Relaxed structures from a DFT study of the reaction O-H* + MgCp2 → O-Mg(C5H5)* + CpH (first ligand exchange) on α-cristobalite SiO2(101) with 4.9 single silanols per nm²

They can include metastable forms and reference structures, such as a clean host or a free molecule. Learned potentials proposed many of the starting structures, and made any amorphous part.

A slab (C10H26MgO64Si32), relaxed in r2SCAN+rVV10 with the first 40 atoms held:
133
Lattice="12.8567 0 0 -2.0524 12.6918 0 0 0 25" pbc="T T F"
H 7.08 2.814 6
H 3.353 5.987 6
H -0.375 9.16 6
H 8.755 12.333 6
H 1.73 0.184 6.474
H 10.859 3.357 6.474
H 7.132 6.53 6.474
H 3.405 9.703 6.474
O 5.86 1.102 7.332
O 2.133 4.275 7.332
O 11.262 7.448 7.332
O 7.535 10.621 7.332
Si 6.589 2.542 7.355
Si 2.862 5.715 7.355
Si -0.866 8.888 7.355
Si 8.264 12.061 7.355
Si 2.254 0.295 7.843
O 9.267 0.518 7.774
Si 11.383 3.467 7.843
O 5.539 3.691 7.774
Si 7.656 6.64 7.843
O 1.812 6.864 7.774
Si 3.929 9.813 7.843
O 10.941 10.037 7.774
O 0 2.816 7.898
O 9.129 5.989 7.898
O 5.402 9.162 7.898
O 1.675 12.335 7.898
Si 5.232 0.017 8.345
O 2.383 1.84 8.29
Si 1.505 3.19 8.345
O 11.512 5.013 8.29
Si 10.634 6.363 8.345
O 7.785 8.186 8.29
Si 6.907 9.536 8.345
O 4.058 11.358 8.29
O 7.806 2.577 8.414
O 4.078 5.75 8.414
O 0.351 8.923 8.414
O 9.481 12.096 8.414
Si 9.104 1.717 8.857
O 10.406 2.673 8.865
Si 5.378 4.894 8.857
O 6.682 5.847 8.863
Si 1.652 8.068 8.851
O 2.953 9.023 8.862
Si 10.782 11.236 8.855
O -0.775 12.196 8.863
O 5.222 0.654 9.83
O 1.498 3.843 9.816
O 10.631 6.992 9.83
O 6.966 10.196 9.808
O 10.615 10.644 10.35
O 8.907 1.137 10.357
O 5.19 4.353 10.371
O 1.465 7.508 10.351
O 5.487 8.504 11.164
Si 6.262 9.925 11.222
Si 4.566 0.461 11.288
O 0.045 2.192 11.255
Si 0.812 3.618 11.254
O 9.202 5.326 11.283
Si 9.966 6.756 11.278
O 1.703 11.755 11.329
O 5.209 11.115 11.512
O 3.594 1.698 11.631
O -0.209 4.824 11.584
O 8.942 7.964 11.608
Si 9.373 1.319 11.9
Si 5.65 4.573 11.912
Si 1.931 7.74 11.886
Si 11.063 10.873 11.893
O 10.855 0.743 12.145
O 3.409 7.143 12.134
O 7.108 3.948 12.176
O 2.046 9.31 12.248
O -0.329 10.269 12.201
O -1.679 12.445 12.227
O 9.441 2.878 12.304
O 5.777 6.138 12.299
Si 4.955 7.522 12.346
O 5.763 0.437 12.383
Si 12.402 1.129 12.385
O 1.985 3.674 12.362
Si 8.665 4.289 12.42
O 11.132 6.814 12.398
O 7.393 9.962 12.374
Si 1.214 10.68 12.439
Si -0.402 5.949 12.739
Si 8.717 9.103 12.743
Si 4.995 12.204 12.685
O 8.344 0.462 12.829
Si 3.299 2.829 12.76
O 0.888 6.92 12.806
O 9.988 10.098 12.824
O 4.578 3.816 12.861
O 5.185 8.314 13.762
O -0.221 1.771 13.857
O 8.902 4.959 13.882
O 1.502 11.386 13.897
H 4.766 10.352 13.97
O 4.601 11.313 14.031
H 6.075 8.249 14.14
H 0.691 1.766 14.18
O 2.865 2.16 14.171
H 9.797 4.896 14.241
O -0.751 5.266 14.171
O 8.338 8.416 14.168
H 8.789 7.606 14.426
H -0.179 4.577 14.518
H 0.975 10.922 14.632
H 3.498 1.623 14.666
H 5.53 2.261 14.688
H 0.327 8.224 14.777
H 7.787 0.967 15.25
H 2.943 8.126 15.311
C 0.87 8.899 15.42
Mg 3.094 11.862 15.416
C 5.661 1.563 15.503
C 2.238 8.854 15.689
C 6.874 0.918 15.824
C 0.312 10.007 16.104
H -0.735 10.281 16.129
C 4.721 1.26 16.536
C 2.555 9.93 16.563
H 3.731 1.678 16.659
C 1.34 10.633 16.832
C 6.693 0.21 17.031
H 3.473 10.028 17.135
C 5.375 0.433 17.478
H 1.205 11.436 17.539
H 5.389 12.309 17.537
H 4.94 0.039 18.383

A slab (C10H26MgO64Si32), relaxed in r2SCAN+rVV10 with the first 40 atoms held:
133
Lattice="12.8567 0 0 -2.0524 12.6918 0 0 0 25" pbc="T T F"
H 7.08 2.814 6
H 3.353 5.987 6
H -0.375 9.16 6
H 8.755 12.333 6
H 1.73 0.184 6.474
H 10.859 3.357 6.474
H 7.132 6.53 6.474
H 3.405 9.703 6.474
O 5.86 1.102 7.332
O 2.133 4.275 7.332
O 11.262 7.448 7.332
O 7.535 10.621 7.332
Si 6.589 2.542 7.355
Si 2.862 5.715 7.355
Si -0.866 8.888 7.355
Si 8.264 12.061 7.355
Si 2.254 0.295 7.843
O 9.267 0.518 7.774
Si 11.383 3.467 7.843
O 5.539 3.691 7.774
Si 7.656 6.64 7.843
O 1.812 6.864 7.774
Si 3.929 9.813 7.843
O 10.941 10.037 7.774
O 0 2.816 7.898
O 9.129 5.989 7.898
O 5.402 9.162 7.898
O 1.675 12.335 7.898
Si 5.232 0.017 8.345
O 2.383 1.84 8.29
Si 1.505 3.19 8.345
O 11.512 5.013 8.29
Si 10.634 6.363 8.345
O 7.785 8.186 8.29
Si 6.907 9.536 8.345
O 4.058 11.358 8.29
O 7.806 2.577 8.414
O 4.078 5.75 8.414
O 0.351 8.923 8.414
O 9.481 12.096 8.414
Si 9.095 1.717 8.848
O 10.406 2.664 8.866
Si 5.38 4.894 8.851
O 6.681 5.85 8.863
Si 1.651 8.068 8.858
O 2.955 9.02 8.863
Si 10.785 11.238 8.855
O -0.777 12.201 8.862
O 5.22 0.664 9.82
O 1.554 3.803 9.841
O 10.632 6.985 9.836
O 6.972 10.177 9.815
O 8.796 1.137 10.322
O 5.2 4.331 10.353
O 1.455 7.539 10.375
O 10.66 10.648 10.359
O -0.051 2.241 11.203
O 5.467 8.514 11.19
Si 6.256 9.929 11.228
Si 4.564 0.423 11.268
Si 0.85 3.584 11.275
O 9.197 5.336 11.299
Si 9.979 6.756 11.292
O 1.707 11.706 11.265
O 5.226 11.14 11.491
O 3.549 1.621 11.632
O -0.095 4.854 11.583
O 8.98 7.981 11.634
Si 9.307 1.307 11.845
O 10.775 0.653 11.944
Si 5.65 4.556 11.893
Si 1.917 7.75 11.916
Si 11.049 10.932 11.908
O 9.456 2.864 12.243
O 7.109 3.935 12.173
O 3.395 7.154 12.15
O -1.743 12.519 12.2
Si 12.264 1.164 12.279
O 5.764 6.123 12.269
O 2.01 9.312 12.327
O -0.341 10.393 12.328
O 5.745 0.412 12.364
Si 8.669 4.267 12.412
O 11.155 6.787 12.405
Si 4.95 7.51 12.36
O 7.383 9.952 12.385
O 1.952 3.482 12.46
Si 1.228 10.714 12.456
Si 4.987 12.2 12.693
O 8.31 0.499 12.833
Si 3.348 2.732 12.793
O 4.554 3.807 12.812
Si -0.373 5.934 12.757
Si 8.723 9.126 12.756
O 9.975 10.149 12.826
O 0.876 6.959 12.866
O 12.353 1.922 13.714
O 5.191 8.248 13.797
O 8.911 4.888 13.891
O 1.628 11.436 13.894
O 4.61 11.353 14.033
H 4.93 10.441 14.098
H 2.591 11.392 14.074
H 9.814 4.854 14.231
O -0.705 5.171 14.153
H 6.081 8.17 14.17
O 8.361 8.457 14.192
O 3.302 2.017 14.263
H -0.33 4.291 14.275
H -1.531 12.312 14.4
H 12.285 1.393 14.519
H 8.903 7.74 14.531
H 6.748 1.408 14.758
H 4.044 2.384 14.865
C -1.166 12.356 15.411
Mg 3.055 0.308 15.536
C 5.996 1.494 15.528
H 5.702 3.696 15.627
H -0.451 10.269 15.714
C 5.431 2.708 15.975
H 0.504 1.782 16.102
C -0.597 11.263 16.113
C 5.424 0.442 16.266
C 0.843 0.775 16.308
H 3.695 12.102 16.257
C 4.518 2.414 17.013
C 4.514 1.021 17.206
C -0.297 11.693 17.42
C 1.369 0.349 17.541
H 3.928 3.131 17.567
H 4.03 0.496 18.015
H 0.162 11.093 18.192
H 1.504 0.974 18.412

A slab (C10H26MgO64Si32), relaxed in r2SCAN+rVV10 with the first 40 atoms held:
133
Lattice="12.8567 0 0 -2.0524 12.6918 0 0 0 25" pbc="T T F"
H 7.08 2.814 6
H 3.353 5.987 6
H -0.375 9.16 6
H 8.755 12.333 6
H 1.73 0.184 6.474
H 10.859 3.357 6.474
H 7.132 6.53 6.474
H 3.405 9.703 6.474
O 5.86 1.102 7.332
O 2.133 4.275 7.332
O 11.262 7.448 7.332
O 7.535 10.621 7.332
Si 6.589 2.542 7.355
Si 2.862 5.715 7.355
Si -0.866 8.888 7.355
Si 8.264 12.061 7.355
Si 2.254 0.295 7.843
O 9.267 0.518 7.774
Si 11.383 3.467 7.843
O 5.539 3.691 7.774
Si 7.656 6.64 7.843
O 1.812 6.864 7.774
Si 3.929 9.813 7.843
O 10.941 10.037 7.774
O 0 2.816 7.898
O 9.129 5.989 7.898
O 5.402 9.162 7.898
O 1.675 12.335 7.898
Si 5.232 0.017 8.345
O 2.383 1.84 8.29
Si 1.505 3.19 8.345
O 11.512 5.013 8.29
Si 10.634 6.363 8.345
O 7.785 8.186 8.29
Si 6.907 9.536 8.345
O 4.058 11.358 8.29
O 7.806 2.577 8.414
O 4.078 5.75 8.414
O 0.351 8.923 8.414
O 9.481 12.096 8.414
Si 10.779 11.238 8.849
Si 9.106 1.717 8.859
O 10.407 2.674 8.865
Si 5.377 4.89 8.854
O 6.68 5.846 8.864
Si 1.654 8.066 8.851
O 2.951 9.028 8.862
O -0.774 12.192 8.864
O 5.206 0.653 9.837
O 1.482 3.859 9.805
O 10.655 6.997 9.828
O 6.968 10.207 9.805
O 10.582 10.652 10.342
O 8.927 1.137 10.36
O 5.187 4.307 10.35
O 1.494 7.499 10.356
O 5.513 8.496 11.135
Si 6.284 9.917 11.226
Si 4.583 0.447 11.311
O 0.12 2.185 11.299
Si 0.853 3.629 11.267
O 9.256 5.31 11.272
Si 10.007 6.745 11.28
O 1.7 11.744 11.325
O -0.175 4.821 11.631
O 8.972 7.942 11.613
O 5.239 11.1 11.559
O 3.61 1.66 11.734
Si 9.418 1.312 11.899
Si 5.7 4.531 11.874
Si 1.987 7.716 11.884
Si 11.065 10.855 11.872
O 10.902 0.723 12.123
O 7.164 3.899 12.093
O 3.467 7.131 12.138
O -0.325 10.215 12.107
O 5.848 6.102 12.205
O -1.633 12.418 12.246
O 9.513 2.871 12.303
O 2.073 3.73 12.31
Si 5.03 7.483 12.314
O 2.088 9.29 12.255
O 5.793 0.401 12.389
Si 12.445 1.111 12.402
Si 8.705 4.265 12.392
O 11.172 6.812 12.401
O 7.427 9.944 12.367
Si 1.207 10.623 12.382
Si 8.744 9.082 12.743
Si 5.04 12.202 12.724
O 8.381 0.478 12.835
Si 3.343 2.864 12.803
Si -0.358 5.965 12.77
O 0.937 6.935 12.83
O 10.016 10.078 12.827
O 4.658 3.801 12.87
O 5.342 8.216 13.731
O -0.21 1.72 13.888
O 8.888 4.944 13.858
O 1.465 11.2 13.908
H 6.238 8.109 14.085
O 4.701 11.377 14.115
H 0.699 1.878 14.183
O 2.826 2.312 14.228
O -0.696 5.325 14.222
O 8.368 8.394 14.17
H 5.089 10.487 14.174
H 0.902 11.931 14.193
H 9.745 4.822 14.284
H 8.824 7.587 14.427
H 4.955 0.798 14.546
H -0.027 4.816 14.686
H 3.093 8.166 14.831
H 3.415 2.011 14.95
C 4.876 0.692 15.62
Mg 3.034 11.171 15.614
C 3.047 8.792 15.708
H 2.661 0.405 16.049
H 0.858 9.009 16.058
H 5.202 9.082 16.229
H 6.986 1.028 16.253
C 3.675 0.556 16.405
C 1.872 9.221 16.368
C 4.161 9.28 16.44
C 5.953 0.867 16.531
C 2.254 9.981 17.498
C 3.669 10.02 17.544
C 4.041 0.663 17.753
C 5.43 0.849 17.828
H 1.589 10.462 18.197
H 4.263 10.522 18.291
H 3.366 0.567 18.591
H 6.004 0.941 18.739

A slab (C10H26MgO64Si32), relaxed in r2SCAN+rVV10 with the first 40 atoms held:
133
Lattice="12.8567 0 0 -2.0524 12.6918 0 0 0 25" pbc="T T F"
H 7.08 2.814 6
H 3.353 5.987 6
H -0.375 9.16 6
H 8.755 12.333 6
H 1.73 0.184 6.474
H 10.859 3.357 6.474
H 7.132 6.53 6.474
H 3.405 9.703 6.474
O 5.86 1.102 7.332
O 2.133 4.275 7.332
O 11.262 7.448 7.332
O 7.535 10.621 7.332
Si 6.589 2.542 7.355
Si 2.862 5.715 7.355
Si -0.866 8.888 7.355
Si 8.264 12.061 7.355
Si 2.254 0.294 7.843
O 9.266 0.518 7.774
Si 11.383 3.467 7.843
O 5.539 3.691 7.774
Si 7.656 6.64 7.843
O 1.812 6.864 7.774
Si 3.929 9.813 7.843
O 10.942 10.037 7.774
O 0 2.816 7.898
O 9.129 5.989 7.898
O 5.402 9.162 7.898
O 1.675 12.335 7.898
Si 5.232 0.017 8.345
O 2.383 1.84 8.29
Si 1.505 3.19 8.345
O 11.512 5.013 8.29
Si 10.634 6.363 8.345
O 7.785 8.186 8.29
Si 6.907 9.536 8.345
O 4.058 11.358 8.29
O 7.806 2.577 8.414
O 4.078 5.75 8.414
O 0.351 8.923 8.414
O 9.48 12.096 8.414
Si 9.106 1.722 8.841
Si 5.373 4.889 8.85
O 10.408 2.677 8.866
O 6.681 5.841 8.866
Si 1.653 8.067 8.855
O 2.955 9.022 8.863
Si 10.778 11.238 8.852
O -0.774 12.191 8.864
O 5.289 0.659 9.819
O 1.531 3.826 9.829
O 10.665 6.96 9.844
O 6.896 10.183 9.831
O 8.915 1.127 10.326
O 5.141 4.293 10.332
O 10.57 10.659 10.345
O 1.483 7.521 10.366
O 1.832 11.614 11.187
Si 4.642 0.35 11.257
O 0.17 2.126 11.277
Si 0.927 3.557 11.3
O 9.276 5.301 11.35
Si 10.07 6.71 11.32
O 5.64 8.391 11.254
Si 6.328 9.852 11.304
O 3.598 1.519 11.623
O -0.095 4.744 11.685
O 9.055 7.915 11.668
Si 9.463 1.297 11.833
Si 5.699 4.423 11.844
O 5.237 10.958 11.78
O 7.176 3.775 11.937
Si 2.015 7.689 11.89
Si -1.731 10.832 11.858
O 10.934 0.672 12.007
O -0.256 10.193 11.987
O 3.492 7.068 12.062
O 9.555 2.843 12.284
O 5.839 5.969 12.281
O 2.124 9.244 12.338
Si 1.264 10.609 12.329
O -1.59 12.389 12.264
O 5.824 0.361 12.364
Si 12.459 1.062 12.362
O 2.123 3.56 12.388
Si 8.678 4.2 12.368
O 11.251 6.731 12.419
Si 5.043 7.37 12.372
O 7.533 9.934 12.375
O 8.442 0.475 12.775
Si 3.405 2.653 12.765
O 4.71 3.61 12.833
Si -0.271 5.897 12.818
O 0.995 6.896 12.849
Si 8.834 9.068 12.781
Si 5.093 12.223 12.769
O 10.12 10.045 12.851
O 1.394 11.422 13.734
O 5.214 8.033 13.843
O 12.518 1.697 13.855
O 8.769 4.838 13.861
H 6.84 2.336 14.019
H 3.273 0.976 14.219
H 0.531 1.867 14.234
O 3.096 1.926 14.186
H 6.113 8.087 14.193
O 8.458 8.409 14.221
O -0.392 5.275 14.304
O 4.908 11.759 14.34
H 11.805 4.593 14.451
H 8.932 7.617 14.491
H 1.887 11.052 14.483
H 8.444 4.269 14.574
H 4.621 10.852 14.601
H 9.235 1.666 15.099
C 7.067 2.231 15.07
H 3.067 9.022 15.331
C 8.322 1.877 15.639
H 5.099 2.676 16.014
C 3.389 9.792 16.021
Mg 6.804 0.136 16.075
C 6.136 2.397 16.129
H 5.509 9.235 16.382
H 1.529 10.97 16.417
C 4.676 9.895 16.581
C 2.592 10.826 16.56
C 8.159 1.829 17.047
C 6.815 2.152 17.345
C 4.69 10.989 17.474
C 3.382 11.572 17.46
H 8.933 1.6 17.765
H 3.023 12.341 18.131
H 5.486 11.236 18.167
H 6.381 2.203 18.333

A slab (H16O64Si32), relaxed in r2SCAN+rVV10 with the first 40 atoms held:
112
Lattice="12.8567 0 0 -2.0524 12.6918 0 0 0 25" pbc="T T F"
H 7.08 2.814 6
H 3.353 5.987 6
H -0.375 9.16 6
H 8.755 12.333 6
H 1.73 0.184 6.474
H 10.859 3.357 6.474
H 7.132 6.53 6.474
H 3.405 9.703 6.474
O 5.86 1.102 7.332
O 2.133 4.275 7.332
O 11.262 7.448 7.332
O 7.535 10.621 7.332
Si 6.589 2.542 7.355
Si 2.862 5.715 7.355
Si -0.866 8.888 7.355
Si 8.264 12.061 7.355
Si 2.254 0.294 7.843
O 9.266 0.518 7.774
Si 11.383 3.467 7.843
O 5.539 3.691 7.774
Si 7.656 6.64 7.843
O 1.812 6.864 7.774
Si 3.929 9.813 7.843
O 10.942 10.037 7.774
O 0 2.816 7.898
O 9.129 5.989 7.898
O 5.402 9.162 7.898
O 1.675 12.335 7.898
Si 5.232 0.017 8.345
O 2.383 1.84 8.29
Si 1.505 3.19 8.345
O 11.512 5.013 8.29
Si 10.634 6.363 8.345
O 7.785 8.186 8.29
Si 6.907 9.536 8.345
O 4.058 11.358 8.29
O 7.806 2.577 8.414
O 4.078 5.75 8.414
O 0.351 8.923 8.414
O 9.48 12.096 8.414
Si 5.373 4.892 8.85
Si 9.104 1.72 8.855
O 10.408 2.674 8.865
O 6.681 5.841 8.866
Si 1.653 8.066 8.853
O 2.954 9.022 8.863
Si 10.78 11.239 8.855
O -0.774 12.193 8.863
O 5.267 0.662 9.821
O 1.525 3.832 9.823
O 10.658 6.968 9.841
O 6.936 10.174 9.825
O 5.127 4.318 10.339
O 8.906 1.165 10.361
O 1.475 7.501 10.354
O 10.59 10.677 10.359
O 0.066 2.168 11.231
O 5.522 8.469 11.233
O 1.753 11.675 11.209
Si 4.589 0.399 11.254
Si 0.858 3.584 11.266
O 9.192 5.341 11.304
Si 10.017 6.739 11.301
Si 6.276 9.903 11.266
O 3.565 1.598 11.591
O -0.154 4.791 11.612
O 9.014 7.965 11.62
O 5.237 11.092 11.605
Si 9.371 1.343 11.903
Si 5.633 4.488 11.865
Si 1.953 7.713 11.888
Si 11.069 10.887 11.893
O 7.102 3.839 12.013
O 10.852 0.751 12.127
O 3.426 7.103 12.131
O -0.314 10.279 12.13
O 9.461 2.899 12.343
O 5.78 6.044 12.275
O 2.069 9.279 12.27
O -1.678 12.452 12.279
O 5.746 0.404 12.386
Si 12.396 1.138 12.373
O 2.023 3.584 12.386
Si 8.614 4.274 12.371
O 11.172 6.741 12.429
Si 4.979 7.443 12.375
O 7.435 9.939 12.393
Si 1.233 10.654 12.364
Si 3.331 2.709 12.747
Si 5.006 12.221 12.745
O 8.333 0.522 12.835
O 4.607 3.701 12.839
Si -0.34 5.903 12.785
O 0.898 6.942 12.83
Si 8.764 9.09 12.758
O 10.024 10.1 12.846
O -0.27 1.845 13.831
O 8.742 5.013 13.819
O 5.217 8.137 13.832
O 1.456 11.371 13.814
H 0.63 1.845 14.184
O 2.987 1.97 14.156
H -0.571 4.234 14.245
O -0.48 5.192 14.229
H 6.125 8.1 14.165
O 8.415 8.375 14.179
H 2.355 11.315 14.169
O 4.653 11.504 14.164
H 3.287 1.059 14.26
H 5.005 10.619 14.314
H 8.86 7.543 14.371
H 8.687 4.472 14.609

A slab (C5H20MgO64Si32), relaxed in r2SCAN+rVV10 with the first 40 atoms held:
122
Lattice="12.8567 0 0 -2.0524 12.6918 0 0 0 25" pbc="T T F"
H 7.08 2.814 6
H 3.353 5.987 6
H -0.375 9.16 6
H 8.755 12.333 6
H 1.73 0.184 6.474
H 10.859 3.357 6.474
H 7.132 6.53 6.474
H 3.405 9.703 6.474
O 5.86 1.102 7.332
O 2.133 4.275 7.332
O 11.262 7.448 7.332
O 7.535 10.621 7.332
Si 6.589 2.542 7.355
Si 2.862 5.715 7.355
Si -0.866 8.888 7.355
Si 8.264 12.061 7.355
Si 2.254 0.295 7.843
O 9.267 0.518 7.774
Si 11.383 3.467 7.843
O 5.539 3.691 7.774
Si 7.656 6.64 7.843
O 1.812 6.864 7.774
Si 3.929 9.813 7.843
O 10.941 10.037 7.774
O 0 2.816 7.898
O 9.129 5.989 7.898
O 5.402 9.162 7.898
O 1.675 12.335 7.898
Si 5.232 0.017 8.345
O 2.383 1.84 8.29
Si 1.505 3.19 8.345
O 11.512 5.013 8.29
Si 10.634 6.363 8.345
O 7.785 8.186 8.29
Si 6.907 9.536 8.345
O 4.058 11.358 8.29
O 7.806 2.577 8.414
O 4.078 5.75 8.414
O 0.351 8.923 8.414
O 9.481 12.096 8.414
Si 1.639 8.064 8.84
Si 9.106 1.72 8.853
O 10.408 2.674 8.865
Si 5.378 4.897 8.865
O 6.684 5.846 8.862
O 2.954 9.006 8.869
Si 10.785 11.237 8.856
O -0.777 12.2 8.86
O 5.262 0.635 9.834
O 1.54 3.827 9.826
O 10.65 7.002 9.824
O 6.959 10.151 9.835
O 1.321 7.466 10.303
O 8.918 1.152 10.359
O 5.192 4.407 10.398
O 10.634 10.657 10.354
O 0.111 2.116 11.208
O 9.233 5.306 11.239
O 5.495 8.464 11.216
O 1.75 11.63 11.223
Si 4.591 0.346 11.273
Si 0.876 3.543 11.263
Si 10 6.735 11.27
Si 6.301 9.871 11.275
O 3.601 1.571 11.626
O -0.167 4.723 11.612
O 8.97 7.923 11.631
O 5.26 11.074 11.588
O 3.359 6.943 11.832
Si 1.887 7.607 11.802
Si 9.411 1.347 11.89
Si -1.737 10.844 11.894
Si 5.633 4.576 11.954
O 10.888 0.754 12.122
O 7.119 3.999 12.178
O 2.103 9.156 12.219
O -0.271 10.227 12.16
O 9.46 2.9 12.312
Si 4.808 7.472 12.297
O -1.641 12.412 12.278
O 5.776 0.353 12.389
Si 12.444 1.1 12.365
O 2.03 3.551 12.397
Si 8.68 4.312 12.402
O 11.172 6.745 12.382
O 7.435 9.882 12.423
Si 1.293 10.594 12.418
O 5.686 6.126 12.46
Si 5.061 12.222 12.704
O 8.388 0.502 12.833
Si 3.353 2.695 12.766
Si -0.389 5.855 12.751
O 0.902 6.831 12.821
Si 8.791 9.052 12.787
O 10.033 10.083 12.815
O 4.608 3.711 12.856
O 4.671 8.391 13.655
O -0.201 1.813 13.816
O 8.915 5.02 13.849
O 1.819 11.092 13.818
O 4.805 11.425 14.145
H 0.69 1.744 14.188
O 3.01 1.97 14.181
H 9.823 5.027 14.183
O -0.747 5.146 14.17
O 8.628 8.376 14.244
H -0.406 4.257 14.323
H 8.55 7.418 14.295
Mg 3.284 9.915 14.335
H 3.429 1.121 14.365
H 4.665 7.913 14.551
H 5.602 11.184 14.633
H 2.477 6.402 15.456
C 2.954 7.291 15.846
H 1.288 8.761 15.871
C 2.337 8.54 16.016
H 5.022 6.591 16.3
C 4.305 7.399 16.255
C 3.318 9.441 16.552
C 4.526 8.724 16.691
H 3.12 10.437 16.932
H 5.452 9.112 17.092

A slab (C5H20MgO64Si32), relaxed in r2SCAN+rVV10 with the first 40 atoms held:
122
Lattice="12.8567 0 0 -2.0524 12.6918 0 0 0 25" pbc="T T F"
H 7.08 2.814 6
H 3.353 5.987 6
H -0.375 9.16 6
H 8.755 12.333 6
H 1.73 0.184 6.474
H 10.859 3.357 6.474
H 7.132 6.53 6.474
H 3.405 9.703 6.474
O 5.86 1.102 7.332
O 2.133 4.275 7.332
O 11.262 7.448 7.332
O 7.535 10.621 7.332
Si 6.589 2.542 7.355
Si 2.862 5.715 7.355
Si -0.866 8.888 7.355
Si 8.264 12.061 7.355
Si 2.254 0.295 7.843
O 9.267 0.518 7.774
Si 11.383 3.467 7.843
O 5.539 3.691 7.774
Si 7.656 6.64 7.843
O 1.812 6.864 7.774
Si 3.929 9.813 7.843
O 10.941 10.037 7.774
O 0 2.816 7.898
O 9.129 5.989 7.898
O 5.402 9.162 7.898
O 1.675 12.335 7.898
Si 5.232 0.017 8.345
O 2.383 1.84 8.29
Si 1.505 3.19 8.345
O 11.512 5.013 8.29
Si 10.634 6.363 8.345
O 7.785 8.186 8.29
Si 6.907 9.536 8.345
O 4.058 11.358 8.29
O 7.806 2.577 8.414
O 4.078 5.75 8.414
O 0.351 8.923 8.414
O 9.481 12.096 8.414
Si 9.103 1.72 8.853
O 10.406 2.673 8.864
Si 5.375 4.889 8.862
O 6.679 5.846 8.862
Si 1.651 8.065 8.851
O 2.952 9.022 8.865
Si 10.783 11.241 8.855
O -0.772 12.194 8.863
O 5.27 0.672 9.808
O 1.524 3.838 9.819
O 10.638 6.996 9.828
O 6.918 10.172 9.827
O 8.897 1.148 10.352
O 5.173 4.326 10.362
O 1.451 7.504 10.353
O 10.619 10.697 10.374
Si 4.539 0.485 11.224
O 0.006 2.212 11.208
O 1.697 11.747 11.205
Si 0.841 3.608 11.258
O 9.134 5.374 11.259
Si 9.951 6.774 11.267
O 5.454 8.516 11.256
Si 6.233 9.937 11.263
O 3.535 1.702 11.487
O -0.162 4.841 11.566
O 8.964 8.014 11.587
O 5.208 11.148 11.577
Si 9.341 1.373 11.894
Si 5.589 4.513 11.922
Si 1.898 7.728 11.893
Si 11.033 10.943 11.922
O 10.815 0.777 12.159
O 7.076 3.933 12.175
O 3.366 7.141 12.174
O 2.01 9.31 12.239
O 9.446 2.94 12.264
O 5.709 6.085 12.297
O -0.344 10.372 12.254
Si 1.221 10.701 12.338
O -1.718 12.51 12.3
O 5.697 0.468 12.356
Si 12.353 1.203 12.373
O 1.965 3.591 12.408
Si 8.619 4.323 12.393
O 11.106 6.785 12.4
Si 4.922 7.485 12.401
O 7.388 9.978 12.397
Si -0.415 5.932 12.736
Si 8.718 9.122 12.744
Si 4.954 12.285 12.704
O 8.287 0.568 12.832
Si 3.275 2.68 12.785
O 0.828 6.969 12.837
O 9.974 10.141 12.845
O 4.54 3.718 12.853
O -0.296 1.937 13.815
O 1.606 11.407 13.799
O 8.867 5 13.856
O 5.156 8.19 13.853
H 2.568 11.366 13.995
O 2.981 1.811 14.066
O -0.739 5.182 14.143
O 4.516 11.543 14.101
H 0.613 1.933 14.155
H -0.414 4.279 14.246
H 9.773 4.949 14.191
H 6.056 8.136 14.203
O 8.379 8.392 14.158
H 8.763 7.523 14.322
H 4.932 10.698 14.308
Mg 2.738 0.18 14.972
H 10.613 12.043 15.366
H -0.401 10.148 15.836
C -1.333 12.169 15.934
C -0.37 11.165 16.196
C 1.131 0.663 16.597
H 0.594 1.6 16.615
C 0.65 11.733 16.999
C 2.356 0.397 17.251
H 1.517 11.217 17.386
H 2.919 1.095 17.853
